Relaxed surfaces of Hf4B8Ta2PbIn (P3m1)

Miller indices refer to the conventional cell with roughly a = 3.1 Å, c = 24.1 Å. A slab's termination, or an adsorbate's site, needn't be the most stable one. Unless it was free, the lattice is the bulk crystal's, which may come from another functional.

A (0001) slab (8 B, 4 Hf, 1 In, 1 Pb and 2 Ta atoms), relaxed in r2SCAN with the first 12 atoms held:
16
Lattice="3.1448 0 0 -1.5724 2.7235 0 0 0 36.067" pbc="T T F"
B 1.572 0.908 11.686
B 0 1.816 11.665
Hf 0 0 13.427
B 0 1.816 15.149
B 1.572 0.908 15.19
Ta 0 0 16.754
Ta 0 1.816 19.201
B 0 0 20.809
B 1.572 0.908 20.767
Hf 0 1.816 22.532
B 0 0 24.288
B 1.572 0.908 24.27
In 1.572 0.908 7.456
Hf 0 0 9.994
Hf 0 1.816 25.963
Pb 1.572 0.908 28.686

A (11-20) slab (56 B, 28 Hf, 7 In, 7 Pb and 14 Ta atoms), relaxed in r2SCAN:
112
Lattice="5.447 0 0 0 24.1344 0 0 0 24.4345" pbc="T T F"
Pb 3.468 18.374 6.897
In 3.825 21.505 7.239
Hf 1.784 15.615 7.335
Hf 0.045 0.183 7.352
B 1.894 1.624 7.522
B 3.679 1.653 7.531
Hf 0.066 3.402 7.494
Hf 1.751 12.415 7.494
B 3.589 14.144 7.53
B 5.373 14.181 7.517
B 1.875 5.158 7.604
B 3.699 5.176 7.59
B 3.567 10.636 7.59
B 5.391 10.652 7.604
Ta 0.065 6.614 7.722
Ta 1.754 9.204 7.719
Pb 0.799 18.444 8.496
In 1.03 21.579 8.745
Hf 4.476 15.884 8.943
Hf 2.788 3.346 9.017
Hf 4.477 12.464 9.021
Hf 2.798 24.054 8.963
B 0.968 1.622 9.06
B 4.611 1.611 9.066
B 4.6 5.042 9.135
B 0.973 5.058 9.146
Ta 2.777 6.66 9.086
Ta 4.487 9.155 9.088
B 0.846 10.756 9.147
B 2.665 10.772 9.134
B 0.851 14.193 9.058
B 2.656 14.201 9.063
Pb 3.498 18.529 10.387
In 3.695 21.52 10.528
B 1.884 1.544 10.635
B 3.701 1.56 10.637
B 3.562 14.258 10.635
B 5.38 14.277 10.632
Hf 1.746 15.937 10.591
Hf 0.069 24.004 10.593
Hf 0.066 3.306 10.663
B 1.873 5.051 10.675
B 3.696 5.091 10.675
Ta 0.08 6.665 10.684
Ta 1.739 9.149 10.684
B 3.569 10.723 10.675
B 5.392 10.763 10.675
Hf 1.753 12.51 10.664
B 0.979 1.544 12.217
B 4.606 1.525 12.217
Hf 2.787 3.298 12.217
B 4.596 5.041 12.217
B 0.976 5.068 12.217
Ta 2.793 6.681 12.217
Ta 4.472 9.133 12.217
B 0.842 10.746 12.217
B 2.668 10.775 12.217
Hf 4.476 12.521 12.217
B 0.836 14.275 12.217
B 2.656 14.291 12.217
Hf 4.462 15.968 12.217
Pb 0.798 18.512 12.217
In 0.955 21.512 12.217
Hf 2.788 23.982 12.217
B 1.884 1.544 13.799
B 3.701 1.56 13.798
Hf 0.066 3.306 13.771
B 1.873 5.051 13.76
B 3.696 5.091 13.76
Ta 0.08 6.665 13.75
Ta 1.739 9.149 13.75
B 3.569 10.723 13.759
B 5.392 10.763 13.759
Hf 1.753 12.51 13.771
B 3.562 14.258 13.799
B 5.38 14.277 13.802
Hf 1.746 15.937 13.843
Hf 0.069 24.004 13.842
In 3.695 21.52 13.906
Pb 3.498 18.529 14.048
B 4.6 5.042 15.3
B 0.973 5.058 15.289
Ta 2.777 6.66 15.349
Ta 4.487 9.155 15.347
B 0.846 10.756 15.287
B 2.665 10.772 15.3
B 0.968 1.622 15.375
B 4.611 1.611 15.369
Hf 2.788 3.346 15.417
Hf 4.477 12.464 15.414
B 0.851 14.193 15.377
B 2.656 14.201 15.371
Hf 4.476 15.884 15.492
Hf 2.798 24.054 15.471
In 1.03 21.579 15.69
Pb 0.799 18.444 15.939
Ta 0.065 6.614 16.712
Ta 1.754 9.204 16.715
B 1.875 5.158 16.83
B 3.699 5.176 16.844
B 3.567 10.636 16.845
B 5.391 10.652 16.831
B 1.894 1.624 16.913
B 3.679 1.653 16.904
Hf 0.066 3.402 16.94
Hf 1.751 12.415 16.941
B 3.589 14.144 16.905
B 5.373 14.181 16.917
Hf 0.045 0.183 17.083
Hf 1.784 15.615 17.1
In 3.825 21.505 17.195
Pb 3.468 18.374 17.537

A (01-14) slab (40 B, 20 Hf, 5 In, 5 Pb and 10 Ta atoms), relaxed in r2SCAN with the first 29 atoms held:
80
Lattice="3.1448 0 0 0 26.4792 0 0 0 27.1129" pbc="T T F"
B 1.572 3.336 11.424
Hf 0 5.296 11.535
B 1.572 7.239 11.654
Pb 0 22.083 11.926
B 0 17.437 12.031
Hf 1.572 19.345 12.166
B 0 7.65 12.465
Ta 0 12.053 12.469
Ta 1.572 9.45 12.648
B 1.572 13.854 12.653
Hf 0 2.154 12.953
B 1.572 4.064 13.087
In 1.572 26 13.146
B 0 14.265 13.463
Hf 1.572 16.21 13.581
B 0 18.167 13.693
B 0 4.456 13.906
Hf 1.572 6.417 14.017
B 0 8.36 14.136
Pb 1.572 23.204 14.408
B 1.572 18.557 14.514
Hf 0 20.466 14.648
B 1.572 8.771 14.947
Ta 1.572 13.174 14.952
Ta 0 10.57 15.131
B 0 14.974 15.135
Hf 1.572 3.275 15.436
In 0 0.641 15.628
B 0 5.184 15.57
B 0 5.611 7.64
Ta 0 9.82 7.718
Ta 1.572 7.18 7.801
B 1.572 11.477 7.838
Hf 0 26.458 7.93
In 1.572 23.745 8.085
B 1.572 1.673 8.233
B 0 12.034 8.445
Hf 1.572 13.965 8.642
B 0 15.801 8.831
B 0 2.179 8.892
Hf 1.572 4.204 8.943
Pb 1.572 20.716 8.905
B 0 6.13 9.259
B 1.572 16.284 9.462
Hf 0 18.139 9.676
B 1.572 6.525 10.042
Ta 1.572 10.956 10.09
Ta 0 8.337 10.199
B 0 12.756 10.171
Hf 1.572 1.015 10.494
B 0 2.942 10.579
In 0 24.842 10.585
B 1.572 13.171 10.972
Hf 0 15.087 11.141
B 1.572 17.044 11.214
B 1.572 15.373 15.934
Hf 0 17.33 16.023
B 1.572 19.28 16.194
B 1.572 5.589 16.384
Hf 0 7.541 16.454
B 1.572 9.456 16.586
B 0 19.675 17.019
Hf 1.572 21.608 17.115
Pb 0 24.446 17.174
Ta 0 14.287 17.337
B 0 9.84 17.36
Ta 1.572 11.611 17.639
B 1.572 16.034 17.754
Hf 0 4.505 17.924
B 1.572 6.379 18.12
B 0 16.526 18.345
In 1.572 1.84 18.444
Hf 1.572 18.407 18.507
B 0 20.381 18.733
B 0 6.819 18.751
B 0 10.559 18.918
Hf 1.572 8.74 18.971
B 1.572 20.88 19.384
Hf 0 22.577 19.716
Pb 1.572 25.453 19.952

A (11-21) slab (56 B, 28 Hf, 7 In, 7 Pb and 14 Ta atoms), relaxed in r2SCAN with the first 42 atoms held:
112
Lattice="5.447 0 0 2.7235 24.1855 0 0 0 25.815" pbc="T T F"
Hf 2.724 23.682 10.999
B 1.816 1.178 11.108
B 3.631 1.198 11.11
Hf 5.447 2.936 11.223
B 1.816 4.654 11.335
B 3.631 4.695 11.338
Ta 5.447 6.256 11.439
Ta 1.816 8.698 11.598
B 3.631 10.26 11.7
B 5.447 10.302 11.703
Hf 1.816 12.022 11.815
B 3.631 13.757 11.928
B 5.447 13.774 11.929
Hf 1.816 15.455 12.039
Pb 3.631 18.044 12.207
In 3.631 21.105 12.407
Hf 5.447 23.579 12.568
B 0.908 1.096 12.679
B 4.539 1.075 12.678
Hf 2.724 2.834 12.792
B 0.908 4.593 12.907
B 4.539 4.552 12.904
Ta 2.724 6.154 13.008
Ta 4.539 8.596 13.167
B 2.724 10.2 13.272
B 6.355 10.158 13.269
Hf 4.539 11.92 13.384
B 2.724 13.672 13.498
B 6.355 13.654 13.497
Hf 4.539 15.353 13.608
Pb 6.355 17.942 13.776
In 6.355 21.003 13.976
Hf 2.724 23.477 14.137
B 1.816 0.973 14.247
B 3.631 0.994 14.248
Hf 5.447 2.732 14.361
B 1.816 4.45 14.473
B 3.631 4.491 14.476
Ta 5.447 6.052 14.577
Ta 1.816 8.494 14.737
B 3.631 10.056 14.838
B 5.447 10.097 14.841
Pb 6.311 18.167 7.003
In 6.515 21.275 7.478
Hf 8.155 24.158 7.769
B 1.831 1.402 8.004
B 3.618 1.434 8.013
Hf 5.447 3.185 8.07
B 1.812 4.929 8.28
B 3.636 4.953 8.265
Ta 5.452 6.38 8.472
Ta 1.815 8.975 8.632
B 3.626 10.407 8.615
B 5.451 10.426 8.634
Pb 3.599 18.277 8.595
Hf 1.811 12.196 8.653
Hf 1.809 15.423 8.703
B 3.641 13.93 8.816
B 5.428 13.952 8.817
In 3.728 21.335 9.043
Hf 5.466 23.813 9.354
B 0.904 1.329 9.541
B 4.548 1.319 9.545
Hf 2.724 3.051 9.586
B 4.538 4.735 9.796
B 0.908 4.756 9.814
Ta 2.71 6.361 9.836
Ta 4.55 8.811 9.996
B 2.724 10.426 10.165
B 6.356 10.403 10.181
Hf 4.536 12.124 10.176
B 2.71 13.857 10.349
Pb 6.335 18.108 10.341
B 6.357 13.843 10.351
Hf 4.526 15.532 10.378
In 6.386 21.168 10.747
Hf 1.817 11.821 14.939
B 3.628 13.553 15.073
B 5.449 13.57 15.073
Hf 1.821 15.253 15.226
B 0.903 0.92 15.821
B 4.547 0.911 15.815
In 3.713 20.927 15.782
Hf 5.463 23.404 15.781
Pb 3.657 17.857 15.95
Hf 2.724 2.633 15.998
B 4.538 4.329 16.009
B 0.907 4.353 15.995
Ta 2.711 5.944 16.179
Ta 4.55 8.387 16.336
B 2.725 10.008 16.376
B 6.355 9.988 16.357
Hf 4.537 11.687 16.585
B 2.721 13.406 16.64
B 6.364 13.398 16.632
Hf 4.55 15.067 16.803
In 6.51 20.698 17.255
B 1.829 0.797 17.356
B 3.617 0.829 17.351
Hf 2.711 23.538 17.407
Hf 5.446 2.568 17.52
B 1.81 4.326 17.539
Ta 5.446 5.784 17.539
B 3.634 4.345 17.557
Ta 1.813 8.366 17.702
Pb 6.32 17.54 17.738
B 3.627 9.793 17.909
B 5.451 9.809 17.895
Hf 1.814 11.539 18.105
B 3.654 13.298 18.182
B 5.432 13.305 18.178
Hf 1.797 14.698 18.424

A (11-21) slab (56 B, 28 Hf, 7 In, 7 Pb and 14 Ta atoms), relaxed in r2SCAN with the first 42 atoms held:
112
Lattice="5.447 0 0 2.7235 24.1855 0 0 0 25.8225" pbc="T T F"
B 1.816 4.859 10.974
B 3.631 4.9 10.977
Ta 5.447 6.461 11.079
Ta 1.816 8.902 11.238
B 3.631 10.465 11.34
B 5.447 10.506 11.342
Hf 1.816 12.226 11.454
B 3.631 13.961 11.567
B 5.447 13.979 11.568
Hf 1.816 15.659 11.678
Pb 3.631 18.248 11.847
In 3.631 21.309 12.046
Hf 5.447 23.784 12.207
B 0.908 1.301 12.318
B 4.539 1.28 12.317
Hf 2.724 3.038 12.431
B 0.908 4.797 12.546
B 4.539 4.757 12.543
Ta 2.724 6.359 12.648
Ta 4.539 8.8 12.807
B 2.724 10.404 12.911
B 6.355 10.363 12.909
Hf 4.539 12.124 13.023
B 2.724 13.877 13.138
B 6.355 13.859 13.136
Hf 4.539 15.557 13.247
Pb 6.355 18.146 13.416
In 6.355 21.207 13.615
Hf 2.724 23.682 13.776
B 1.816 1.178 13.886
B 3.631 1.198 13.887
Hf 5.447 2.936 14.001
B 1.816 4.654 14.112
B 3.631 4.695 14.115
Ta 5.447 6.256 14.217
Ta 1.816 8.698 14.376
B 3.631 10.26 14.478
B 5.447 10.302 14.48
Hf 1.816 12.022 14.592
B 3.631 13.757 14.705
B 5.447 13.774 14.707
Hf 1.816 15.455 14.816
Hf 0.029 0.226 7.434
B 1.835 1.631 7.646
B 3.622 1.637 7.644
Hf 5.451 3.408 7.716
B 1.815 5.142 7.921
B 3.638 5.163 7.907
Ta 5.453 6.592 8.115
Pb 3.507 18.387 8.23
Ta 1.818 9.175 8.274
B 3.63 10.609 8.257
B 5.454 10.625 8.275
Hf 1.816 12.392 8.297
Hf 1.844 15.596 8.4
B 3.65 14.112 8.464
B 5.435 14.155 8.458
In 3.774 21.506 8.65
Hf 5.45 24.056 9.02
B 4.548 1.548 9.184
B 0.907 1.556 9.189
Hf 2.728 3.266 9.227
B 4.541 4.945 9.439
B 0.91 4.965 9.456
Ta 2.713 6.568 9.48
Ta 4.55 9.013 9.638
B 2.725 10.627 9.805
B 6.357 10.603 9.821
Hf 4.54 12.319 9.819
Pb 6.3 18.292 9.84
B 2.719 14.043 9.999
B 6.362 14.036 9.995
Hf 4.536 15.73 10.021
In 6.448 21.374 10.193
Hf 2.715 23.893 10.598
B 1.818 1.39 10.748
B 3.635 1.404 10.747
Hf 5.448 3.139 10.878
In 3.589 21.178 15.246
Pb 3.543 18.053 15.416
Hf 5.464 23.621 15.434
B 0.904 1.119 15.462
B 4.554 1.106 15.461
Hf 2.727 2.836 15.64
B 0.907 4.555 15.636
B 4.54 4.531 15.651
Ta 2.712 6.145 15.819
Ta 4.551 8.589 15.972
B 2.725 10.214 16.018
B 6.356 10.192 15.999
Hf 4.539 11.887 16.218
B 2.721 13.622 16.273
B 6.364 13.609 16.273
Hf 4.547 15.274 16.485
B 1.831 1.009 16.997
B 3.626 1.033 16.994
In 6.229 21.146 17.115
Hf 2.723 23.719 17.078
Hf 5.45 2.764 17.161
B 1.812 4.532 17.179
B 3.636 4.547 17.198
Ta 5.448 5.986 17.18
Pb 6.309 17.839 17.231
Ta 1.816 8.572 17.345
B 3.629 9.988 17.549
B 5.452 10.006 17.535
Hf 1.813 11.754 17.746
B 3.651 13.467 17.801
B 5.43 13.499 17.816
Hf 1.83 14.91 18.086
In 3.514 20.289 18.258
Pb 3.533 17.358 18.901

A (11-22) slab (56 B, 28 Hf, 7 In, 7 Pb and 14 Ta atoms), relaxed in r2SCAN with the first 44 atoms held:
112
Lattice="5.447 0 0 0 24.3384 0 0 0 26.4219" pbc="T T F"
Hf 0 2.918 11.064
Hf 4.539 15.561 11.126
B 1.816 4.625 11.286
B 3.631 4.666 11.292
Ta 0 6.217 11.494
Pb 0.908 18.134 11.461
Ta 1.816 8.643 11.81
In 0.908 21.175 11.857
B 0 10.237 12.018
B 3.631 10.196 12.012
Hf 1.816 11.946 12.24
Hf 2.724 23.635 12.178
B 0.908 0.988 12.398
B 4.539 0.967 12.395
B 0 13.688 12.467
B 3.631 13.67 12.465
Hf 2.724 2.714 12.623
Hf 1.816 15.358 12.685
B 4.539 4.422 12.846
B 0.908 4.463 12.851
Pb 3.631 17.931 13.02
Ta 2.724 6.014 13.053
Ta 4.539 8.44 13.369
In 3.631 20.972 13.417
B 0.908 9.993 13.572
B 2.724 10.034 13.577
Hf 0 23.431 13.737
Hf 4.539 11.743 13.8
B 1.816 0.764 13.955
B 3.631 0.784 13.957
B 0.908 13.467 14.024
B 2.724 13.485 14.027
Hf 0 2.511 14.182
Hf 4.539 15.155 14.244
B 1.816 4.219 14.405
B 3.631 4.259 14.41
Ta 0 5.811 14.612
Pb 0.908 17.727 14.579
Ta 1.816 8.237 14.928
In 0.908 20.769 14.976
B 0 9.831 15.136
B 3.631 9.79 15.131
Hf 2.724 23.228 15.296
Hf 1.816 11.54 15.359
Hf 0.035 0.24 7.443
B 1.838 1.625 7.75
B 3.627 1.631 7.751
Hf 0.007 3.392 7.938
Pb 0.854 18.591 7.983
B 3.64 5.135 8.245
B 1.817 5.113 8.256
Ta 0.011 6.547 8.547
In 0.996 21.627 8.487
Ta 1.813 9.126 8.866
B 3.627 10.559 8.945
B 0.006 10.579 8.966
Hf 2.731 24.12 9.011
Hf 1.81 12.351 9.105
B 4.552 1.441 9.279
B 0.909 1.45 9.285
Hf 2.73 3.151 9.437
B 3.645 14.079 9.399
B 5.423 14.107 9.395
Hf 1.814 15.582 9.422
Pb 3.608 18.277 9.542
B 0.911 4.834 9.777
B 4.542 4.816 9.758
Ta 2.714 6.435 9.904
In 3.713 21.316 10.057
Ta 4.55 8.87 10.213
B 0.909 10.444 10.506
B 2.724 10.47 10.491
Hf 4.537 12.167 10.615
Hf 5.44 23.848 10.571
B 1.818 1.18 10.833
B 3.636 1.195 10.834
B 0.911 13.867 10.908
B 2.715 13.882 10.909
B 0.904 0.589 15.515
B 4.548 0.575 15.512
B 0 13.272 15.598
B 3.626 13.255 15.594
Hf 2.727 2.291 15.808
B 0.906 4.012 15.918
B 4.539 3.985 15.932
Hf 1.815 14.929 15.864
Ta 2.712 5.585 16.208
Ta 4.55 8.016 16.515
B 0.907 9.613 16.642
B 2.724 9.631 16.662
In 3.629 20.622 16.744
Pb 3.706 17.494 16.76
B 1.838 0.354 17.023
B 3.616 0.375 17.018
Hf 4.535 11.289 16.981
Hf 0.003 23.213 17.001
B 0.914 12.99 17.146
B 2.717 13 17.155
Hf 0.003 2.107 17.318
Hf 4.545 14.635 17.426
B 1.811 3.88 17.456
B 3.635 3.892 17.475
Ta 5.446 5.332 17.556
Ta 1.811 7.9 17.872
In 0.902 19.991 18.077
B 0.002 9.328 18.165
B 3.625 9.31 18.176
Hf 1.811 11.032 18.491
Pb 0.904 16.94 18.549
B 3.655 12.774 18.681
B 5.427 12.785 18.682
Hf 1.795 14.139 19.04

A (11-23) slab (56 B, 28 Hf, 7 In, 7 Pb and 14 Ta atoms), relaxed in r2SCAN with the first 48 atoms held:
112
Lattice="5.447 0 0 2.7235 24.5911 0 0 0 27.3271" pbc="T T F"
Hf 4.539 11.924 11.451
B 1.816 4.377 11.578
B 3.631 4.417 11.586
In 3.631 21.159 11.654
B 2.724 13.648 11.788
B 6.355 13.63 11.785
Ta 5.447 5.952 11.886
Hf 4.539 15.3 12.111
Hf 5.447 23.593 12.13
Ta 1.816 8.353 12.355
B 0.908 0.676 12.457
B 4.539 0.656 12.453
Pb 6.355 17.847 12.609
B 3.631 9.89 12.656
B 5.447 9.931 12.664
Hf 2.724 2.385 12.791
Hf 1.816 11.622 12.994
B 0.908 4.115 13.129
B 4.539 4.075 13.121
In 6.355 20.857 13.197
B 3.631 13.329 13.328
B 5.447 13.346 13.331
Ta 2.724 5.651 13.429
Hf 1.816 14.999 13.654
Hf 2.724 23.291 13.673
Ta 4.539 8.052 13.899
B 1.816 0.354 13.996
B 3.631 0.374 14
B 2.724 9.629 14.207
B 6.355 9.588 14.199
Pb 3.631 17.545 14.152
Hf 5.447 2.083 14.334
Hf 4.539 11.321 14.538
B 1.816 3.773 14.664
B 3.631 3.813 14.672
In 3.631 20.556 14.74
B 2.724 13.044 14.874
B 6.355 13.027 14.871
Ta 5.447 5.349 14.972
Hf 4.539 14.697 15.197
Hf 5.447 22.99 15.216
Ta 1.816 7.75 15.442
B 0.908 0.073 15.543
B 4.539 0.052 15.539
B 3.631 9.287 15.742
Pb 6.355 17.244 15.695
B 5.447 9.328 15.75
Hf 2.724 1.782 15.877
Hf 0.044 0.281 7.459
B 1.841 1.645 7.866
B 3.627 1.638 7.869
Hf 5.458 3.391 8.163
In 3.662 22.007 8.414
B 1.82 5.069 8.589
B 3.643 5.092 8.58
Ta 5.459 6.485 8.976
Hf 5.465 24.32 8.999
Pb 6.336 18.332 9.184
B 0.911 1.366 9.385
B 4.557 1.352 9.375
Ta 1.817 9.031 9.449
Hf 2.734 3.045 9.646
B 3.632 10.456 9.629
B 5.45 10.472 9.651
In 6.42 21.368 9.718
Hf 1.814 12.224 9.9
B 0.914 4.691 10.089
B 4.544 4.674 10.069
Ta 2.717 6.278 10.32
B 3.656 13.917 10.298
B 5.42 13.944 10.301
Hf 1.819 15.422 10.407
Hf 2.703 23.945 10.541
Ta 4.551 8.684 10.781
Pb 3.628 18.204 10.796
B 1.818 0.982 10.908
B 3.635 0.996 10.913
B 6.358 10.233 11.173
B 2.725 10.259 11.16
Hf 5.45 2.695 11.265
Hf 1.817 11.012 16.066
B 4.538 3.444 16.168
B 0.905 3.471 16.156
B 3.629 12.711 16.425
B 5.449 12.729 16.431
In 6.421 20.246 16.397
Ta 2.712 5.023 16.546
Hf 1.826 14.345 16.802
Hf 2.726 22.877 16.943
Ta 4.55 7.426 17.006
B 4.566 24.363 17.023
B 6.326 24.379 17.021
B 6.353 9.01 17.237
B 2.723 9.025 17.257
Hf 5.448 1.487 17.429
B 1.813 3.237 17.677
B 3.63 3.245 17.696
Hf 4.534 10.656 17.677
Pb 3.738 16.888 17.832
Ta 5.445 4.677 17.877
In 3.699 20.015 17.926
B 6.361 12.335 17.956
B 2.718 12.351 17.964
Hf 4.544 13.97 18.344
Ta 1.811 7.22 18.353
B 3.625 8.606 18.747
B 5.449 8.626 18.74
Hf 1.811 10.297 19.165
Pb 6.49 16.214 19.395
B 3.659 12.029 19.464
B 5.426 12.03 19.469
Hf 1.791 13.347 19.934

A (11-22) slab (56 B, 28 Hf, 7 In, 7 Pb and 14 Ta atoms), relaxed in r2SCAN with the first 48 atoms held:
112
Lattice="5.447 0 0 0 24.3384 0 0 0 27.0776" pbc="T T F"
B 0 13.281 11.229
B 3.631 13.264 11.226
Hf 2.724 2.308 11.384
Hf 1.816 14.951 11.446
B 4.539 4.016 11.607
B 0.908 4.056 11.612
Ta 2.724 5.608 11.814
Pb 3.631 17.524 11.781
Ta 4.539 8.034 12.13
In 3.631 20.566 12.178
B 0.908 9.586 12.333
B 2.724 9.628 12.338
Hf 0 23.025 12.498
Hf 4.539 11.337 12.561
B 1.816 0.358 12.716
B 3.631 0.378 12.719
B 0.908 13.061 12.785
B 2.724 13.078 12.788
Hf 0 2.105 12.944
Hf 4.539 14.748 13.005
B 1.816 3.812 13.166
B 3.631 3.853 13.171
Pb 0.908 17.321 13.341
Ta 0 5.404 13.374
Ta 1.816 7.831 13.69
In 0.908 20.363 13.737
B 0 9.425 13.897
B 3.631 9.383 13.892
Hf 1.816 11.134 14.12
Hf 2.724 22.822 14.057
B 0.908 0.175 14.278
B 4.539 0.154 14.275
B 0 12.875 14.347
B 3.631 12.857 14.345
Hf 2.724 1.902 14.503
Hf 1.816 14.545 14.565
B 0.908 3.65 14.731
B 4.539 3.609 14.725
Ta 2.724 5.201 14.933
Pb 3.631 17.118 14.9
Ta 4.539 7.627 15.249
In 3.631 20.16 15.296
B 0.908 9.18 15.451
B 2.724 9.221 15.457
Hf 0 22.619 15.617
Hf 4.539 10.93 15.679
B 1.816 24.29 15.834
B 3.631 24.31 15.837
In 1.204 21.45 7.523
Hf 2.734 24.056 7.672
B 0.899 1.119 8.073
B 4.568 1.096 8.063
Hf 2.728 2.835 8.251
B 4.54 4.534 8.582
B 0.914 4.554 8.569
In 3.762 21.115 8.738
Ta 2.726 5.958 8.878
Ta 4.544 8.524 9.185
B 0.907 9.956 9.266
B 2.733 9.97 9.285
Hf 0.009 23.573 9.281
Hf 4.538 11.738 9.429
B 1.829 0.857 9.584
B 3.631 0.869 9.586
B 0.928 13.46 9.717
B 2.703 13.5 9.714
Hf 0.005 2.576 9.765
Hf 4.56 14.941 9.775
Pb 0.807 17.681 10.016
B 1.817 4.22 10.082
B 3.634 4.241 10.101
Ta 5.438 5.835 10.239
Ta 1.829 8.267 10.536
In 0.947 20.68 10.481
B 3.635 9.835 10.827
B 0.002 9.861 10.813
Hf 1.816 11.555 10.933
Hf 2.718 23.266 10.862
B 0.914 0.595 11.144
B 4.539 0.578 11.143
B 0.904 12.642 15.924
B 2.719 12.662 15.933
Hf 0 1.682 16.129
B 1.814 3.377 16.249
B 3.629 3.403 16.237
Hf 4.532 14.289 16.188
Ta 5.432 4.973 16.527
Ta 1.823 7.399 16.824
Pb 0.897 16.913 16.908
In 0.999 19.984 16.942
B 0 9.013 16.981
B 3.629 8.992 16.961
Hf 1.814 10.655 17.292
Hf 2.709 22.64 17.304
B 0.886 24.115 17.345
B 4.558 24.084 17.348
B 3.633 12.364 17.486
B 5.44 12.377 17.484
Hf 2.724 1.511 17.637
B 0.91 3.283 17.795
B 4.531 3.265 17.776
Hf 1.81 13.997 17.821
Ta 2.721 4.72 17.875
Ta 4.538 7.279 18.188
B 0.904 8.68 18.493
B 2.723 8.699 18.48
Pb 3.737 16.326 18.656
Hf 4.535 10.396 18.818
B 0.928 12.091 18.992
B 2.699 12.126 19.017
Hf 4.563 13.471 19.417
Pb 0.988 16.119 20.208

A (11-23) slab (56 B, 28 Hf, 7 In, 7 Pb and 14 Ta atoms), relaxed in r2SCAN with the first 44 atoms held:
112
Lattice="5.447 0 0 2.7235 24.5911 0 0 0 25.7839" pbc="T T F"
B 1.816 0.957 10.91
B 3.631 0.977 10.914
B 2.724 10.233 11.12
B 6.355 10.192 11.112
Pb 3.631 18.149 11.066
Hf 5.447 2.687 11.248
Hf 4.539 11.924 11.451
B 1.816 4.377 11.578
B 3.631 4.417 11.586
In 3.631 21.159 11.654
B 2.724 13.648 11.788
B 6.355 13.63 11.785
Ta 5.447 5.952 11.886
Hf 4.539 15.3 12.111
Hf 5.447 23.593 12.13
Ta 1.816 8.353 12.355
B 0.908 0.676 12.457
B 4.539 0.656 12.453
Pb 6.355 17.847 12.609
B 3.631 9.89 12.656
B 5.447 9.931 12.664
Hf 2.724 2.385 12.791
Hf 1.816 11.622 12.994
B 0.908 4.115 13.129
B 4.539 4.075 13.121
In 6.355 20.857 13.197
B 3.631 13.329 13.328
B 5.447 13.346 13.331
Ta 2.724 5.651 13.429
Hf 1.816 14.999 13.654
Hf 2.724 23.291 13.673
Ta 4.539 8.052 13.899
B 1.816 0.354 13.996
B 3.631 0.374 14
B 2.724 9.629 14.207
B 6.355 9.588 14.199
Pb 3.631 17.545 14.152
Hf 5.447 2.083 14.334
Hf 4.539 11.321 14.538
B 1.816 3.773 14.664
B 3.631 3.813 14.672
In 3.631 20.556 14.74
B 2.724 13.044 14.874
B 6.355 13.027 14.871
Hf 0.035 0.249 7.462
Pb 3.567 18.833 7.621
B 1.842 1.61 7.862
B 3.626 1.61 7.861
Ta 4.593 9.307 7.952
B 2.721 10.684 8.083
B 6.348 10.689 8.074
Hf 5.456 3.362 8.158
Hf 4.532 12.5 8.345
In 3.712 21.828 8.324
B 1.828 5.059 8.58
B 3.651 5.064 8.576
B 2.705 14.209 8.717
B 6.359 14.19 8.722
Hf 4.538 15.698 8.839
Ta 5.46 6.515 8.92
Hf 5.457 24.278 9
Pb 6.319 18.389 9.149
Ta 1.794 8.969 9.339
B 0.91 1.334 9.382
B 4.552 1.324 9.374
Hf 2.732 3.017 9.641
B 3.627 10.532 9.625
B 5.443 10.565 9.63
Hf 1.816 12.226 9.835
In 6.434 21.407 9.861
B 0.913 4.702 10.074
B 4.546 4.657 10.061
B 3.634 13.911 10.235
B 5.435 13.927 10.239
Ta 2.74 6.252 10.323
Hf 1.807 15.585 10.468
Hf 2.713 23.907 10.542
Ta 4.524 8.652 10.827
Ta 5.463 5.352 14.958
Hf 4.54 14.672 15.255
Hf 5.455 23.019 15.313
B 4.551 0.082 15.545
Ta 1.801 7.75 15.458
B 0.903 0.098 15.55
B 3.627 9.296 15.707
B 5.443 9.34 15.72
Hf 2.725 1.784 15.95
Hf 1.809 10.974 16.136
B 4.545 3.441 16.155
B 0.912 3.474 16.161
Pb 6.436 17.181 16.325
Ta 2.745 5.036 16.448
B 3.635 12.657 16.408
B 5.441 12.667 16.418
In 6.376 20.319 16.521
Hf 1.821 14.28 16.794
Ta 4.526 7.482 16.856
Hf 2.726 22.902 16.944
B 4.555 24.395 17.065
B 6.349 24.407 17.059
B 2.712 8.936 17.203
B 6.336 8.932 17.206
Hf 5.453 1.509 17.44
Hf 4.532 10.612 17.631
B 1.821 3.323 17.703
B 3.64 3.313 17.709
Ta 5.396 4.698 17.833
In 3.654 19.576 17.771
B 6.378 12.346 17.928
B 2.7 12.35 17.928
Pb 3.636 16.506 18.066
Hf 4.518 13.678 18.373
